Relaxed surfaces of W2S7Ga3 (P-6)

Miller indices refer to the conventional cell with roughly a = 6.2 Å, c = 13.8 Å. A slab's termination, or an adsorbate's site, needn't be the most stable one. Unless it was free, the lattice is the bulk crystal's, which may come from another functional.

A (0001) slab (6 Ga, 14 S and 4 W atoms), relaxed in r2SCAN+rVV10 with the first 10 atoms held:
24
Lattice="6.2145 0 0 -3.1073 5.3819 0 0 0 25.6185" pbc="T T F"
Ga -1.031 1.794 10.86
Ga 2.07 3.592 10.86
Ga -1.038 5.378 10.86
S 4.139 0.007 11.914
S 1.044 1.794 11.914
S 4.139 3.581 11.914
S -0.015 1.795 15.109
S 3.107 1.794 15.1
S -1.546 4.497 15.109
S 1.56 4.472 15.109
S 4.142 0.002 7.351
S 1.038 1.794 7.351
S 4.142 3.586 7.351
Ga -1.033 1.794 8.419
Ga 2.07 3.59 8.419
Ga -1.037 5.38 8.419
W 0 0 16.693
W 3.114 0.001 16.692
W 1.551 2.685 16.692
W 4.657 2.696 16.692
S -0.006 1.794 18.277
S 3.107 1.794 18.276
S -1.551 4.49 18.277
S 1.556 4.48 18.277

A (0001) slab (12 Ga, 28 S and 8 W atoms), relaxed in r2SCAN+rVV10 with the first 27 atoms held:
48
Lattice="6.2145 0 0 -3.1073 5.3819 0 0 0 39.683" pbc="T T F"
S 4.139 0.007 11.914
S 1.044 1.794 11.914
S 4.139 3.581 11.914
S -0.015 1.795 15.109
S 3.107 1.794 15.1
S -1.546 4.497 15.109
S 1.56 4.472 15.109
W 0 0 16.674
W 3.117 0.002 16.674
W 1.551 2.682 16.674
W 4.654 2.698 16.674
S -0.015 1.795 18.239
S 3.107 1.794 18.249
S -1.546 4.497 18.239
S 1.56 4.472 18.239
S 4.139 0.007 21.434
S 1.044 1.794 21.434
S 4.139 3.581 21.434
Ga -1.031 1.794 22.488
Ga 2.07 3.592 22.488
Ga -1.038 5.378 22.488
Ga -1.031 1.794 24.925
Ga 2.07 3.592 24.925
Ga -1.038 5.378 24.925
S 4.139 0.007 25.978
S 1.044 1.794 25.978
S 4.139 3.581 25.978
S 4.143 0 7.338
S 1.036 1.794 7.338
S -2.072 3.588 7.338
Ga -1.035 1.794 8.406
Ga 2.071 3.589 8.406
Ga -1.036 5.381 8.406
Ga -1.033 1.794 10.843
Ga 2.07 3.591 10.843
Ga -1.037 5.38 10.843
S -0.006 1.794 29.412
S 3.107 1.794 29.406
S -1.55 4.49 29.412
S 1.557 4.479 29.412
W 0 0 30.996
W 3.11 0.001 30.995
W 1.553 2.688 30.995
W 4.659 2.693 30.995
S -0.002 1.794 32.58
S 3.107 1.794 32.579
S -1.552 4.487 32.58
S 1.554 4.483 32.58
